Relaxed surfaces of MgAl2Li3 (I41/amd)

Miller indices refer to the conventional cell with roughly a = 4.6 Å, c = 19.5 Å. A slab's termination, or an adsorbate's site, needn't be the most stable one. Unless it was free, the lattice is the bulk crystal's, which may come from another functional.

A (116) slab (20 Al, 30 Li and 10 Mg atoms), relaxed in r2SCAN+rVV10:
60
Lattice="6.4374 0 0 0 13.9025 0 0 0 23.7038" pbc="T T F"
Li 1.608 0.376 6.996
Li 0.001 7.327 6.996
Mg 3.357 2.741 7.143
Mg 4.69 9.693 7.143
Al 4.752 0.369 7.202
Al 3.295 7.321 7.202
Li 6.319 2.783 7.272
Li 1.71 5.098 7.286
Li 1.728 9.734 7.272
Li 6.336 12.05 7.286
Al 4.77 5.177 7.394
Al 3.277 12.128 7.394
Mg 0.014 0.529 9.457
Li 3.174 0.469 9.541
Al 1.661 2.898 9.526
Al 0.016 5.043 9.468
Li 4.872 7.42 9.541
Mg 1.596 7.48 9.457
Al 6.386 9.85 9.526
Al 1.594 11.994 9.468
Li 4.785 2.854 9.635
Li 3.203 5.151 9.611
Li 3.261 9.806 9.635
Li 4.844 12.102 9.611
Al 3.203 2.825 11.818
Li 0.044 2.852 11.815
Li 1.566 9.803 11.815
Al 4.844 9.776 11.818
Li 1.566 0.607 11.889
Al 4.844 0.634 11.886
Li 1.607 5.205 11.852
Mg 4.862 5.205 11.852
Li 0.044 7.558 11.889
Al 3.203 7.585 11.886
Li 0.003 12.156 11.852
Mg 3.185 12.156 11.852
Li 3.261 0.604 14.069
Li 3.203 5.259 14.093
Li 4.785 7.555 14.069
Li 4.844 12.21 14.093
Al 6.386 0.56 14.177
Mg 1.596 2.93 14.247
Li 4.872 2.99 14.162
Al 0.016 5.367 14.236
Al 1.661 7.511 14.177
Mg 0.014 9.881 14.247
Li 3.174 9.941 14.162
Al 1.594 12.318 14.236
Al 4.77 5.233 16.31
Al 3.277 12.184 16.31
Li 1.728 0.676 16.432
Li 1.71 5.311 16.418
Li 6.319 7.627 16.432
Li 6.336 12.263 16.418
Al 3.295 3.089 16.502
Al 4.752 10.04 16.502
Mg 4.69 0.717 16.561
Mg 3.357 7.668 16.561
Li 0.001 3.083 16.708
Li 1.608 10.034 16.708

A (101) slab (12 Al, 18 Li and 6 Mg atoms), relaxed in r2SCAN+rVV10:
36
Lattice="4.5519 0 0 -2.2759 10.2577 0 0 0 27.2895" pbc="T T F"
Li 0 3.147 7.221
Mg 2.276 5.13 7.59
Al 0 6.648 8.036
Li 2.276 8.18 8.158
Li 0 9.896 8.524
Al 2.276 2.608 9.039
Al 0 1.206 9.112
Li 0 4.34 9.766
Li 2.276 6.16 10.206
Al 0 7.589 10.49
Mg 2.276 9.28 10.869
Li 2.276 0.744 11.159
Li 0 2.178 11.703
Mg 2.276 3.841 11.848
Al 0 5.575 12.382
Li 2.276 7.129 12.777
Li 0 8.78 13.061
Al 0 0.172 13.536
Al 2.276 1.674 13.754
Li 0 3.324 14.228
Li 2.276 4.975 14.512
Al 0 6.529 14.907
Mg 2.276 8.263 15.442
Li 0 9.926 15.586
Li 0 1.103 16.131
Mg 2.276 2.824 16.42
Al 0 4.515 16.799
Li 2.276 5.944 17.083
Li 0 7.764 17.524
Al 2.276 0.641 18.178
Al 2.276 9.496 18.25
Li 0 2.208 18.766
Li 2.276 3.924 19.131
Al 0 5.456 19.253
Mg 2.276 6.974 19.699
Li 0 8.957 20.069

A (103) slab (12 Al, 18 Li and 6 Mg atoms), relaxed in r2SCAN+rVV10:
36
Lattice="4.5519 0 0 -2.2759 12.1103 0 0 0 24.7196" pbc="T T F"
Li 0.001 2.527 7.079
Li 0.002 10.802 7.149
Li 2.275 6.928 7.269
Al 0.002 0.1 8.233
Mg 2.277 4.121 8.309
Al 0 8.088 8.306
Al 2.277 1.348 8.695
Mg 2.276 9.532 8.949
Al 0.001 5.606 9.106
Li 0 2.771 9.9
Li -0.001 10.935 9.978
Li 2.276 6.894 10.068
Li -0.002 0.077 10.955
Li 2.278 4.326 11.061
Li 0 8.264 11.072
Mg 2.275 1.578 11.717
Al 0.003 5.542 11.918
Al 2.277 9.684 11.965
Al -0.003 2.999 12.802
Al -0.001 10.968 12.754
Mg 2.277 6.963 13.003
Li 0 0.278 13.648
Li 2.274 4.216 13.658
Li 0.002 8.464 13.765
Li 2.276 1.648 14.652
Li 2.277 9.716 14.742
Li 0 5.77 14.82
Al -0.001 2.935 15.614
Mg 0 11.12 15.77
Al 2.275 7.194 16.025
Al 0 0.453 16.413
Mg 2.275 4.42 16.411
Al -0.002 8.442 16.487
Li 2.277 1.613 17.451
Li -0.001 6.015 17.64
Li 2.274 9.85 17.571

A (219) slab (28 Al, 42 Li and 14 Mg atoms), relaxed in r2SCAN+rVV10:
84
Lattice="10.1784 0 0 -3.0535 13.563 0 0 0 24.5262" pbc="T T F"
Li 7.186 11.237 7.21
Li 9.156 2.014 7.251
Li 8.152 6.461 7.364
Al 0.185 4.769 7.747
Mg -0.844 9.214 7.711
Mg 1.977 2.727 7.761
Al -0.024 11.846 7.836
Al 1.162 0.08 7.883
Al 1.013 7.171 8.164
Li 3.081 12.55 8.201
Li 3.066 5.371 8.265
Li 4.003 0.785 8.363
Li 1.955 9.827 8.357
Li 5.196 3.446 8.704
Li 4.11 7.901 8.735
Mg 5.085 10.556 9.148
Al 5.979 13.227 9.138
Al 7.036 1.425 9.185
Al 6.081 6.077 9.166
Mg 8.086 4.087 9.283
Al 7.097 8.526 9.436
Li -2.066 11.249 9.826
Li 0.021 2.166 9.875
Li -1.052 6.693 9.939
Li 1.063 4.873 10.344
Li 2.154 0.278 10.358
Li -0.004 9.269 10.359
Mg 1.087 11.908 10.442
Al 2.997 2.834 10.526
Al 2.065 7.491 10.604
Al 5.042 1.086 10.886
Mg 4.071 5.469 10.955
Al 3.079 9.934 11.004
Li 4.027 12.662 11.187
Li 5.123 8.101 11.339
Li 6.181 3.581 11.391
Li 8.12 1.711 11.675
Li 7.115 6.196 11.723
Li 6.076 10.624 11.768
Mg 7.068 13.282 11.935
Al 8.121 8.854 12.048
Al 9.159 4.211 12.097
Al 1.019 2.413 12.429
Al -0.996 11.333 12.478
Mg 0.057 6.905 12.591
Li 3.063 0.428 12.803
Li 1.049 9.563 12.759
Li 2.058 4.913 12.852
Li 3.998 3.043 13.135
Li 2.002 12.085 13.187
Li 3.098 7.525 13.34
Al 4.046 10.253 13.523
Mg 6.107 1.155 13.572
Al 5.136 5.538 13.64
Al 5.06 12.696 13.922
Al 7.182 3.79 14.001
Mg 6.038 8.279 14.084
Li 9.115 1.751 14.183
Li 8.025 6.346 14.169
Li 7.129 10.917 14.167
Li -2.002 13.494 14.588
Li -0.021 4.458 14.651
Li -0.988 8.937 14.701
Al 0.027 11.661 15.09
Mg 2.093 2.536 15.244
Al 3.143 5.198 15.341
Al 4.097 0.546 15.361
Al 1.146 6.96 15.388
Mg 2.04 9.63 15.378
Li 4.982 3.178 15.822
Li 3.015 12.285 15.791
Li 6.175 5.839 16.164
Li 5.17 10.36 16.169
Li 7.113 1.253 16.261
Li 4.044 7.636 16.325
Al 6.112 13.016 16.362
Al -1.162 6.543 16.643
Al 7.149 8.341 16.69
Al -0.185 1.855 16.779
Mg 8.202 3.896 16.765
Mg -2.209 10.973 16.815
Li 2.026 0.163 17.162
Li 1.022 4.61 17.275
Li -0.062 8.95 17.316

A (100) slab (20 Al, 30 Li and 10 Mg atoms), relaxed in r2SCAN+rVV10:
60
Lattice="4.5519 0 0 0 20.004 0 0 0 23.4238" pbc="T T F"
Li 2.276 8.305 6.995
Li 0 16.7 6.995
Mg 2.276 5.206 7.051
Li 0 10.187 7.084
Al 2.276 11.865 7.12
Al 0 13.14 7.12
Li 2.276 14.818 7.084
Mg 0 19.799 7.051
Li 2.276 1.548 7.323
Li 0 3.453 7.323
Al 0 6.759 7.31
Al 2.276 18.246 7.31
Al 0 1.688 9.337
Al 2.276 3.313 9.337
Mg 2.276 10.044 9.335
Mg 0 14.961 9.335
Li 2.276 6.775 9.424
Al 0 8.31 9.426
Al 2.276 16.695 9.426
Li 0 18.23 9.424
Li 0 11.717 9.515
Li 2.276 13.288 9.515
Li 0 5.068 9.56
Li 2.276 19.937 9.56
Li 2.276 1.747 11.712
Li 0 3.254 11.712
Mg 2.276 5.033 11.712
Al 0 6.836 11.712
Li 2.276 8.381 11.712
Li 0 9.992 11.712
Al 2.276 11.727 11.712
Al 0 13.278 11.712
Li 2.276 15.013 11.712
Li 0 16.624 11.712
Al 2.276 18.169 11.712
Mg 0 19.972 11.712
Li 0 5.068 13.864
Li 0 11.717 13.909
Li 2.276 13.288 13.909
Li 2.276 19.937 13.864
Li 2.276 6.775 14
Al 0 8.31 13.998
Al 2.276 16.695 13.998
Li 0 18.23 14
Al 0 1.688 14.087
Al 2.276 3.313 14.087
Mg 2.276 10.044 14.089
Mg 0 14.961 14.089
Li 2.276 1.548 16.101
Li 0 3.453 16.101
Al 0 6.759 16.114
Al 2.276 18.246 16.114
Li 0 10.187 16.34
Al 2.276 11.865 16.304
Al 0 13.14 16.304
Li 2.276 14.818 16.34
Mg 2.276 5.206 16.372
Li 2.276 8.305 16.429
Li 0 16.7 16.429
Mg 0 19.799 16.372

A (114) slab (32 Al, 48 Li and 16 Mg atoms), relaxed in r2SCAN+rVV10:
96
Lattice="6.4374 0 0 0 23.789 0 0 0 25.1462" pbc="T T F"
Li 0.003 2.703 7.205
Li 1.67 5.3 7.27
Al 3.251 2.842 7.442
Mg 4.746 5.169 7.393
Li 3.093 15.377 7.569
Al 0.204 14.815 7.925
Li 1.726 0.624 8.043
Al 4.706 0.761 8.131
Li 4.825 12.712 8.076
Al 1.73 12.789 8.181
Mg 3.339 22.035 8.243
Li 6.286 22.094 8.407
Mg 0.218 10.315 8.453
Li 3.15 10.332 8.575
Al 1.617 7.858 8.798
Li 4.834 7.903 8.757
Li 1.628 19.751 8.809
Al 4.665 19.696 8.962
Li 6.424 17.45 9.173
Al 0.053 5.803 9.546
Li 3.115 5.722 9.648
Al 3.168 17.608 9.609
Mg 1.571 3.347 9.682
Li 4.858 3.33 9.824
Mg 4.767 15.243 9.974
Li 1.718 15.261 10.136
Al 0.009 0.949 10.161
Li 3.154 1.108 10.34
Al 3.261 12.837 10.371
Li 0.03 12.949 10.375
Al 1.649 22.618 10.551
Li 4.712 22.64 10.68
Al 4.894 10.737 10.779
Li 1.617 10.73 10.94
Li 0.01 8.375 11.134
Mg 3.212 8.42 11.11
Mg 6.398 20.337 11.118
Li 3.139 20.258 11.242
Al 4.828 6.085 11.69
Al 1.507 17.948 11.671
Li 4.861 18.056 11.676
Li 1.602 6.184 11.803
Li 0.079 3.936 12.105
Al 3.19 3.932 12.101
Al 6.375 15.84 12.295
Li 3.265 15.886 12.35
Li 1.598 1.6 12.512
Mg 4.867 1.585 12.48
Li 4.817 13.479 12.634
Mg 1.648 13.494 12.666
Li 0.047 22.983 12.796
Al 3.156 23.028 12.851
Li 3.298 11.144 13.041
Al 6.408 11.147 13.045
Li 4.821 8.895 13.343
Al 1.609 8.994 13.456
Li 1.642 20.812 13.471
Al 4.726 20.92 13.475
Li 6.358 18.611 13.904
Li 3.228 6.704 14.012
Mg 6.43 6.66 14.036
Mg 3.179 18.532 14.028
Li 4.836 4.349 14.206
Al 1.675 4.342 14.367
Li 1.494 16.228 14.466
Al 4.868 16.251 14.595
Li 3.249 2.131 14.772
Al 0.042 2.243 14.775
Li 6.373 13.971 14.806
Al 3.227 14.13 14.985
Li 4.937 23.608 15.01
Mg 1.549 23.625 15.172
Li 1.639 11.749 15.322
Li 6.334 9.358 15.499
Mg 4.79 11.732 15.464
Al 6.387 21.26 15.538
Al 3.272 9.277 15.6
Li 3.205 21.418 15.973
Al 1.446 19.172 16.184
Al 4.836 7.221 16.349
Li 4.847 19.118 16.337
Li 1.616 7.176 16.389
Li 6.369 4.747 16.572
Mg 3.437 4.764 16.693
Li 3.067 16.774 16.74
Mg 0.12 16.834 16.903
Al 4.948 2.291 16.965
Al 1.487 14.318 17.015
Li 1.606 2.368 17.07
Li 4.944 14.455 17.103
Al 3.423 0.264 17.221
Li 6.311 23.491 17.578
Al 0.033 12.237 17.704
Mg 1.527 9.91 17.753
Li 4.889 9.779 17.877
Li 3.222 12.376 17.941

A (1 1 14) slab (32 Al, 48 Li and 16 Mg atoms), relaxed in r2SCAN+rVV10:
96
Lattice="6.4374 0 0 0 24.6511 0 0 0 24.2334" pbc="T T F"
Li 6.103 6.499 7.104
Li 1.944 18.824 7.104
Li 1.439 9.028 7.355
Li 0.171 21.354 7.355
Li 4.766 1.659 7.724
Al 3.225 6.891 7.667
Li 3.28 13.984 7.724
Al 4.822 19.217 7.667
Mg 1.327 1.529 7.782
Al 4.737 8.947 7.781
Mg 0.282 13.855 7.782
Al 3.309 21.272 7.781
Li 3.224 4.053 8.273
Li 4.822 16.378 8.273
Al 6.289 3.874 8.419
Al 1.758 16.199 8.419
Mg 3.165 11.092 8.707
Mg 4.881 23.418 8.707
Li 6.351 11.097 8.858
Li 1.696 23.423 8.858
Al 1.436 5.869 9.25
Al 0.173 18.195 9.25
Li 4.903 5.949 9.521
Li 3.144 18.275 9.521
Al 3.219 0.898 9.874
Mg 0.026 8.248 9.903
Al 4.828 13.223 9.874
Mg 1.583 20.574 9.903
Li 6.277 0.812 10.029
Li 1.77 13.138 10.029
Li 3.153 8.214 10.153
Li 4.894 20.539 10.153
Al 4.753 3.029 10.471
Li 1.563 3.055 10.483
Li 0.046 15.38 10.483
Al 3.294 15.354 10.471
Li 4.815 10.29 11.059
Al 1.614 10.378 11.142
Li 3.231 22.615 11.059
Al 6.433 22.703 11.142
Mg 3.137 5.188 11.499
Mg 4.909 17.514 11.499
Li 6.395 5.113 11.577
Li 1.651 17.439 11.577
Al 1.641 0.042 11.917
Al 6.405 12.367 11.917
Li 4.669 0.01 12.041
Li 3.377 12.335 12.041
Li 1.451 7.398 12.193
Li 0.159 19.723 12.193
Al 4.86 7.366 12.316
Al 3.187 19.692 12.316
Mg 6.356 2.219 12.735
Li 3.177 2.294 12.656
Mg 1.691 14.545 12.735
Li 4.87 14.62 12.656
Al 3.214 9.356 13.091
Al 4.832 21.681 13.091
Li 0.013 9.444 13.174
Li 1.597 21.769 13.174
Al 1.534 4.379 13.762
Li 4.782 4.353 13.75
Al 0.075 16.704 13.762
Li 3.265 16.679 13.75
Li 1.675 11.519 14.08
Li 6.372 23.845 14.08
Li 3.058 6.595 14.204
Li 4.989 18.921 14.204
Mg 4.802 11.485 14.33
Mg 3.245 23.81 14.33
Al 0 6.51 14.359
Al 1.609 18.835 14.359
Li 1.684 1.458 14.713
Li 6.363 13.784 14.713
Al 4.655 1.538 14.984
Al 3.392 13.864 14.984
Li 4.915 8.636 15.376
Li 3.132 20.961 15.376
Mg 1.663 8.641 15.526
Mg 6.384 20.966 15.526
Al 3.07 3.534 15.814
Al 4.977 15.859 15.814
Li 0.006 3.355 15.961
Li 1.604 15.68 15.961
Li 1.548 5.749 16.509
Mg 4.546 5.878 16.451
Al 0.091 10.786 16.452
Li 0.062 18.074 16.509
Mg 3.501 18.204 16.451
Al 1.519 23.112 16.452
Al 0.006 0.516 16.566
Al 1.603 12.842 16.566
Li 3.389 10.705 16.879
Li 4.657 23.03 16.879
Li 2.884 0.909 17.129
Li 5.162 13.234 17.129

A (115) slab (36 Al, 54 Li and 18 Mg atoms), relaxed in r2SCAN+rVV10 with the first 40 atoms held:
108
Lattice="6.4374 0 0 3.2187 25.6741 0 0 0 25.451" pbc="T T F"
Li 8.047 19.954 10.747
Al 4.828 19.979 10.767
Mg 3.219 17.604 10.922
Li 6.437 17.604 10.922
Al 4.828 15.228 11.076
Li 8.047 15.254 11.097
Li 6.437 13.031 11.374
Al 3.219 13.056 11.394
Li 1.609 10.681 11.549
Mg 4.828 10.681 11.549
Al 3.219 8.305 11.703
Li 6.437 8.331 11.724
Li 1.609 6.108 12.001
Al 4.828 6.134 12.021
Mg 3.219 3.758 12.176
Li 6.437 3.758 12.176
Al 4.828 1.382 12.33
Li 1.609 1.408 12.351
Li 3.219 24.859 12.628
Al 6.437 24.885 12.648
Li 4.828 22.509 12.803
Mg 8.047 22.509 12.803
Al 6.437 20.133 12.957
Li 3.219 20.159 12.978
Li 4.828 17.936 13.255
Al 8.047 17.962 13.275
Li 3.219 15.586 13.43
Mg 6.437 15.586 13.43
Li 4.828 13.236 13.605
Al 8.047 13.211 13.584
Li 3.219 11.013 13.882
Al 6.437 11.039 13.902
Mg 1.609 8.663 14.057
Li 4.828 8.663 14.057
Li 3.219 6.313 14.232
Al 6.437 6.288 14.211
Al 1.609 4.116 14.529
Li 4.828 4.09 14.508
Li 3.219 1.74 14.684
Mg 6.437 1.74 14.684
Li 1.585 5.488 7.041
Al 4.792 5.57 7.278
Mg 3.307 7.899 7.325
Li 6.371 8.012 7.285
Li 6.334 3.311 7.613
Mg 4.694 0.952 7.693
Al 3.299 3.436 7.711
Li 1.732 0.98 7.816
Li 3.192 24.235 7.817
Al 6.543 24.245 7.993
Li 4.921 22.034 8.244
Mg 6.553 19.641 8.365
Li 3.112 19.684 8.448
Al 7.989 22.091 8.362
Li 4.821 17.272 8.468
Al 7.972 17.273 8.626
Li 3.142 15.062 8.86
Al 6.476 15.143 8.943
Mg 7.907 12.666 8.981
Li 4.921 12.76 9.056
Li 3.275 10.337 9.152
Al 6.406 10.295 9.176
Mg 6.466 5.776 9.578
Li 4.889 8.081 9.638
Al 1.586 8.197 9.554
Li 3.185 5.764 9.663
Al 1.612 3.383 9.805
Li 4.845 3.486 9.946
Al 6.407 1.245 10.063
Li 3.259 1.212 10.162
Mg 4.828 24.556 10.231
Li 8.087 24.51 10.32
Al 3.233 22.144 10.444
Li 6.41 22.219 10.563
Li 8.029 25.055 14.808
Al 4.855 25.035 14.914
Li 6.412 22.789 15.047
Li 8.079 20.507 15.249
Al 3.231 22.875 15.179
Li 6.457 18.175 15.415
Mg 4.815 20.467 15.374
Al 3.156 18.12 15.519
Li 6.33 13.556 15.826
Li 8.029 15.864 15.767
Al 4.782 15.992 15.752
Al 4.837 11.156 16.036
Mg 3.27 13.557 15.964
Al 3.295 9.028 16.35
Li 1.588 11.286 16.356
Li 1.723 6.604 16.533
Li 6.441 8.982 16.507
Mg 4.702 6.629 16.618
Al 3.242 4.177 16.673
Li 6.388 4.248 16.777
Al 4.746 2.034 16.976
Li 1.621 2.004 17.117
Li 9.539 25.281 17.147
Al 7.977 22.831 17.265
Mg 6.58 25.309 17.269
Li 4.926 22.897 17.409
Al 6.563 20.642 17.604
Li 4.914 18.282 17.755
Li 3.139 20.637 17.763
Al 6.302 15.743 17.933
Mg 7.877 18.177 17.92
Al 7.877 13.739 18.068
Li 3.284 15.806 18.126
Li 4.948 13.09 18.359

A (211) slab (24 Al, 36 Li and 12 Mg atoms), relaxed in r2SCAN+rVV10:
72
Lattice="10.1784 0 0 3.0535 10.0537 0 0 0 26.6291" pbc="T T F"
Li 6.532 3.259 6.973
Li 9.734 6.402 7.513
Mg 5.912 0.33 7.592
Li 4.097 5.327 7.975
Al 4.234 8.152 8.055
Al 4.193 2.393 8.276
Al 9.053 3.524 8.271
Li 9.151 0.217 8.351
Li 1.724 3.77 8.568
Li 6.977 8.447 8.671
Al 12.161 7.146 8.796
Mg 7.127 5.474 8.903
Mg 2.077 0.598 9.028
Li 7.092 2.133 9.439
Al 10.016 8.598 9.525
Li 10.174 5.47 10.083
Li 5.171 6.925 10.212
Al 10.183 2.285 10.294
Al 5.196 3.819 10.252
Li 5.052 0.545 10.505
Li 3.21 8.935 10.664
Mg 2.961 5.517 10.945
Al 8.085 7.309 10.93
Li 2.986 2.359 11.117
Li 8.145 3.936 11.233
Mg 8.136 0.559 11.46
Al 6.05 8.984 11.616
Li 11.194 7.439 11.802
Al 11.181 3.907 12.242
Li 6.137 5.631 12.195
Al 6.139 2.472 12.373
Li 1.017 0.78 12.549
Li 9.163 9.045 12.771
Al 4.069 7.532 12.895
Mg 9.198 5.777 13.149
Li 4.08 4.095 13.178
Mg 4.034 0.847 13.48
Li 9.152 2.529 13.451
Al 12.216 9.145 13.734
Li 7.122 7.633 13.858
Li 2.036 5.844 14.08
Al 7.093 4.152 14.256
Li 7.095 0.993 14.434
Al 2.051 2.717 14.388
Li 5.091 9.239 14.827
Al 10.236 7.694 15.013
Mg 5.096 6.065 15.169
Li 5.087 2.688 15.396
Li 10.246 4.265 15.512
Mg 10.271 1.108 15.685
Al 8.2 9.368 15.699
Li 2.897 7.743 15.965
Li 8.18 6.079 16.124
Al 3.049 4.339 16.335
Al 8.036 2.805 16.377
Li 11.114 9.752 16.417
Li 3.058 1.154 16.546
Al 6.269 8.08 17.104
Li 6.14 4.491 17.191
Mg 11.155 6.026 17.601
Mg 6.105 1.15 17.726
Al 4.124 9.532 17.833
Li 9.308 8.23 17.958
Li 1.329 2.854 18.062
Li 4.081 6.407 18.278
Al 4.178 3.1 18.358
Al 9.039 4.231 18.353
Al 12.051 8.526 18.574
Li 9.135 1.297 18.654
Mg 7.32 6.294 19.037
Li 3.498 0.222 19.116
Li 6.7 3.366 19.657

A (1 1 10) slab (24 Al, 36 Li and 12 Mg atoms), relaxed in r2SCAN+rVV10:
72
Lattice="6.4374 0 0 0 18.9483 0 0 0 24.514" pbc="T T F"
Li 1.575 4.052 7.335
Mg 4.527 3.766 7.39
Li 6.238 6.285 7.693
Li 3.36 17.944 7.734
Al 3.227 6.263 7.75
Li 5.128 15.394 7.795
Li 1.637 8.471 8.083
Al 0.068 17.95 8.115
Al 4.632 8.43 8.256
Al 1.544 15.873 8.278
Mg 1.643 1.3 8.687
Li 6.302 10.747 8.827
Mg 3.319 10.825 8.825
Li 4.911 1.271 8.885
Li 1.52 13.189 9.364
Al 6.429 3.581 9.537
Al 4.917 13.063 9.586
Li 3.08 3.498 9.728
Al 1.565 5.766 9.804
Li 4.764 5.787 9.979
Al 3.35 15.171 10.008
Li 6.322 15.274 10.268
Mg 4.806 17.593 10.338
Mg 6.408 8.076 10.455
Li 1.671 17.574 10.538
Li 3.142 8.023 10.587
Al 1.621 10.349 11.149
Li 0.029 0.815 11.16
Al 3.204 0.918 11.216
Li 4.794 10.294 11.232
Al 4.875 3.003 11.696
Al 0.036 12.453 11.688
Li 3.228 12.487 11.665
Li 1.456 2.982 11.826
Li 6.431 5.357 12.126
Mg 3.148 5.276 12.216
Mg 1.68 14.757 12.298
Li 4.835 14.677 12.388
Li 3.372 17.052 12.688
Li 1.6 7.547 12.849
Al 4.792 7.58 12.826
Al 6.39 17.031 12.818
Al 1.624 0.167 13.298
Li 0.034 9.739 13.282
Li 4.799 0.27 13.354
Al 3.207 9.685 13.365
Li 1.686 12.011 13.927
Li 3.157 2.459 13.976
Mg 4.857 11.957 14.059
Mg 0.022 2.441 14.176
Li 4.943 4.759 14.246
Al 1.478 4.862 14.506
Li 0.064 14.247 14.535
Al 3.263 14.267 14.71
Li 1.748 16.535 14.786
Al 6.348 6.971 14.928
Al 4.836 16.452 14.977
Li 3.308 6.845 15.15
Li 6.355 18.762 15.629
Mg 1.509 9.208 15.689
Li 4.963 9.286 15.687
Mg 3.185 18.733 15.827
Al 3.284 4.16 16.236
Al 0.196 11.603 16.258
Al 4.76 2.083 16.399
Li 3.191 11.563 16.431
Li 6.137 4.639 16.719
Li 1.468 2.089 16.78
Li 5.028 13.748 16.821
Al 1.601 13.77 16.764
Mg 0.301 16.268 17.124
Li 3.253 15.982 17.179

A (2 1 13) slab (36 Al, 54 Li and 18 Mg atoms), relaxed in r2SCAN+rVV10:
108
Lattice="10.1784 0 0 -1.0178 16.5868 0 0 0 25.3837" pbc="T T F"
Mg 6.475 1.505 7.375
Li 9.368 6.828 7.352
Li 4.172 12.756 7.522
Li 2.988 9.786 7.807
Al 5.208 15.27 7.833
Li 0.172 2.15 7.888
Li 7.908 16.083 8.039
Al 1.342 4.768 8.058
Al 1.995 7.229 8.08
Al 7.064 13.462 8.066
Mg 3.276 2.7 8.169
Mg 6.299 10.806 8.243
Li -0.007 14.224 8.258
Li 4.143 5.501 8.367
Li 5.239 8.117 8.508
Al 2.024 0.185 8.786
Li 9.102 11.495 8.84
Al 2.889 14.907 9.087
Al 7.17 6.371 9.246
Al 8.136 8.805 9.209
Li 6.144 3.697 9.296
Mg 1.971 12.25 9.444
Li 4.924 0.83 9.456
Mg 9.101 4.374 9.508
Li 0.829 9.483 9.539
Al 8.086 1.728 9.787
Li -0.093 6.931 9.906
Li 5.069 13.235 10.119
Al 4.169 10.534 10.209
Li 6.233 15.821 10.236
Al 3.122 8.069 10.273
Li 1.171 2.75 10.415
Al 10.152 0.168 10.462
Li 2.163 5.408 10.608
Mg 8.236 13.974 10.59
Li 7.152 11.35 10.937
Li 6.105 8.762 11.045
Al 4.01 3.379 11.073
Mg 5.052 6.091 11.055
Li 0.963 14.802 11.192
Li 2.938 0.882 11.253
Al 0.006 12.101 11.495
Al 9.19 9.618 11.567
Al 6.129 1.766 11.691
Li 7.216 4.38 11.794
Li 8.133 7.007 11.781
Mg 3.999 15.595 11.799
Li 3.004 12.975 12.028
Li 2.081 10.412 12.059
Li 9.146 2.519 12.192
Mg 1.093 7.763 12.268
Al -0.023 5.07 12.371
Li 7.16 16.512 12.533
Al 5.066 11.263 12.693
Al 6.13 13.792 12.691
Li 4.036 8.543 12.851
Al 2.059 3.398 13.012
Mg 0.942 0.706 13.116
Li 3.068 5.95 13.192
Li 9.115 14.643 13.325
Li 8.192 12.081 13.355
Li 4.081 1.461 13.602
Li 4.998 4.088 13.589
Mg 7.198 9.46 13.585
Al 6.085 6.703 13.693
Al 2.006 15.437 13.816
Al 1.012 12.955 13.888
Li 9.276 7.587 14.13
Li 0.055 10.254 14.192
Mg 7.162 2.377 14.329
Al 8.204 5.089 14.311
Li 5.092 16.294 14.338
Li 4.044 13.706 14.447
Li -0.127 3.06 14.775
Mg 2.96 11.081 14.794
Al 2.062 8.3 14.922
Li 0.865 5.719 14.969
Al 9.092 0.4 15.11
Li 4.963 9.235 15.148
Al 7.027 14.521 15.175
Li 6.127 11.821 15.264
Li 2.129 1.537 15.478
Al 4.128 6.741 15.597
Li 0.188 15.573 15.844
Mg 3.113 4.095 15.876
Li 7.29 7.639 15.928
Mg 9.225 12.806 15.939
Al 5.044 2.097 16.138
Li 6.07 4.772 16.088
Al 3.061 16.251 16.175
Al 8.308 10.149 16.297
Li 2.094 13.561 16.544
Al 0.012 8.284 16.597
Li 6.975 0.351 16.875
Li 8.071 2.968 17.017
Li 1.025 10.831 17.126
Mg 4.897 14.25 17.141
Mg 8.938 5.768 17.215
Al 0.041 1.24 17.304
Al 0.693 3.7 17.325
Li 3.288 8.972 17.345
Al 4.132 11.594 17.318
Li 1.864 6.319 17.496
Al 5.988 9.785 17.551
Li 8.208 15.269 17.577
Li 7.024 12.299 17.862
Li 2.846 1.641 18.031
Mg 5.739 6.964 18.009

A (112) slab (16 Al, 24 Li and 8 Mg atoms), relaxed in r2SCAN+rVV10:
48
Lattice="6.4374 0 0 0 10.5071 0 0 0 26.5758" pbc="T T F"
Li 1.643 5.528 7.283
Mg 4.668 5.459 7.336
Li 4.809 8.699 7.878
Li 6.411 3.089 7.961
Al 3.289 3.161 8.096
Al 1.669 8.258 8.254
Li 1.647 0.814 8.582
Al 4.809 1.187 9.112
Al 6.371 6.606 9.307
Li 3.264 6.502 9.487
Mg 1.601 4.331 10.087
Li 4.865 4.257 10.227
Mg 3.227 9.546 10.218
Li 6.435 9.56 10.178
Al 0.095 2.034 10.984
Li 3.1 2.101 11.007
Al 4.824 7.446 11.396
Li 1.569 7.499 11.373
Li 4.843 0.201 12.205
Al 1.597 0.208 12.303
Li 0.005 5.398 12.284
Al 3.209 5.449 12.293
Li 1.613 3.175 13.146
Mg 4.839 3.182 13.114
Li 3.215 8.642 13.43
Mg 6.426 8.635 13.461
Al 3.231 1.101 14.273
Al 1.619 6.368 14.282
Li 4.823 6.419 14.292
Li 6.422 1.109 14.371
Li 3.259 4.318 15.203
Al 0.004 4.371 15.18
Li 1.728 9.715 15.569
Al 4.733 9.783 15.591
Li 6.401 7.56 16.349
Mg 1.601 2.271 16.358
Li 4.83 2.257 16.398
Mg 3.227 7.486 16.489
Li 1.564 5.315 17.089
Al 4.894 5.21 17.269
Al 0.019 0.122 17.463
Li 3.181 0.495 17.994
Al 3.159 3.559 18.321
Al 1.539 8.656 18.48
Li 4.854 8.728 18.614
Li 0.019 3.118 18.697
Mg 0.16 6.358 19.24
Li 3.185 6.289 19.293
